Relaxed structures: Cmcm ScSi(111) on Im-3m W(110)

2 cells of ScSi(111) on 8 of W(110), with [1-10] along [1-13]; the film is strained by +4.2% and −2.3% in the plane and +0.3% along its normal. The learned potential PET-MAD placed the film on the substrate, for up to three pairs of terminations. DFT then relaxed up to 6 Å on each side of the interface, with the rest of the substrate held and the rest of the film rigid, and the same atoms of each slab alone.

The interface (20 Sc, 20 Si and 48 W atoms), relaxed in r2SCAN+rVV10:
88
Lattice="0.9119 5.1584 0 -10.9426 0 0 0 0 38.4" pbc="T T F"
W -10.03 1.292 7.024
W -7.294 1.292 7.024
W -4.558 1.292 7.024
W -1.823 1.292 7.024
W -8.206 3.872 7.024
W -5.47 3.872 7.024
W -2.735 3.872 7.024
W 0.001 3.872 7.024
W -8.206 0.001 9.175
W -5.47 0.001 9.175
W -2.734 0.001 9.175
W 0.001 0.001 9.175
W -9.118 2.58 9.175
W -6.382 2.58 9.175
W -3.646 2.58 9.175
W -0.911 2.58 9.175
W -10.031 1.29 11.403
W -7.295 1.29 11.403
W -4.559 1.29 11.403
W -1.824 1.29 11.403
W -8.207 3.869 11.403
W -5.471 3.869 11.403
W -2.736 3.869 11.403
W 0 3.869 11.403
W -8.202 0.001 13.634
W -5.472 0.003 13.645
W -2.743 0.001 13.636
W 0 0.007 13.632
W -9.113 2.582 13.626
W -6.379 2.581 13.639
W -3.651 2.578 13.645
W -0.917 2.582 13.623
W -10.021 1.318 15.836
W 0.006 3.881 15.835
W -7.293 1.291 15.876
W -4.556 1.288 15.902
W -1.841 1.299 15.862
W -5.467 3.847 15.879
W -8.199 3.882 15.867
W -2.748 3.857 15.876
W -10.9 0.088 18.041
W -2.644 0.053 18.04
W -0.919 2.633 18.015
W -8.211 0.001 18.088
W -6.421 2.561 18.095
W -9.132 2.674 18.095
W -4.549 5.064 18.062
W -3.671 2.537 18.311
Si 0.019 3.804 19.978
Si -5.602 1.248 20.136
Si -8.589 4.377 20.216
Sc -8.263 1.612 20.533
Sc -2.616 4.457 20.463
Sc -0.957 1.35 20.69
Sc -5.799 3.917 20.74
Si -3.613 2.118 21.039
Si -2.951 0.533 22.75
Si -7.96 3.117 22.692
Sc 0.244 3.936 22.772
Sc -5.724 1.348 22.854
Sc -9.152 0.755 23.454
Si -0.927 1.601 23.547
Sc -3.231 3.343 23.468
Si -5.983 4.182 23.563
Si -5.388 2.562 25.293
Si 0.539 5.141 25.293
Sc -3.105 0.776 25.441
Sc -8.12 3.355 25.441
Sc -6.581 0.236 26.042
Sc -0.654 2.815 26.042
Si -9.316 1.032 26.188
Si -3.389 3.611 26.188
Si -2.815 2.001 27.881
Si -7.83 4.58 27.881
Sc -0.549 0.23 28.04
Sc -5.564 2.809 28.04
Sc -9.018 2.26 28.633
Sc -3.091 4.84 28.633
Si -6.75 0.46 28.761
Si -0.823 3.04 28.761
Si -0.222 1.506 30.585
Sc -3.04 2.248 30.602
Si -5.238 4.085 30.585
Sc -8.055 4.827 30.602
Sc -6.425 1.665 31.142
Sc -0.498 4.244 31.142
Si -9.102 2.419 31.426
Si -3.175 4.998 31.426

The strained slab of Cmcm ScSi(111) alone (20 Sc and 20 Si atoms), relaxed in r2SCAN+rVV10:
40
Lattice="0.9119 5.1584 0 -10.9426 0 0 0 0 25.6" pbc="T T F"
Si -5.607 1.207 7.103
Si 0.32 3.786 7.103
Sc -8.305 1.977 7.38
Sc -2.378 4.556 7.38
Sc -0.759 1.379 7.929
Si -3.553 2.131 7.914
Sc -5.775 3.958 7.929
Si -8.568 4.71 7.914
Si -2.96 0.575 9.77
Si -7.975 3.154 9.77
Sc -5.709 1.371 9.888
Sc 0.219 3.95 9.888
Sc -9.165 0.799 10.489
Sc -3.238 3.378 10.489
Si -0.96 1.628 10.64
Si -5.975 4.207 10.64
Si -0.384 0.008 12.356
Si -5.399 2.587 12.356
Sc -3.115 0.802 12.503
Sc -8.13 3.381 12.503
Sc -6.591 0.262 13.105
Sc -0.664 2.841 13.105
Si -9.326 1.057 13.251
Si -3.399 3.636 13.251
Si -2.825 2.027 14.944
Si -7.84 4.606 14.944
Sc -0.559 0.255 15.103
Sc -5.574 2.834 15.103
Sc -9.028 2.286 15.696
Sc -3.101 4.865 15.696
Si -6.76 0.486 15.823
Si -0.833 3.065 15.823
Si -0.233 1.532 17.648
Si -5.248 4.111 17.648
Sc -3.05 2.273 17.665
Sc -8.066 4.852 17.665
Sc -6.436 1.691 18.205
Sc -0.508 4.27 18.205
Si -9.112 2.445 18.489
Si -3.185 5.024 18.489
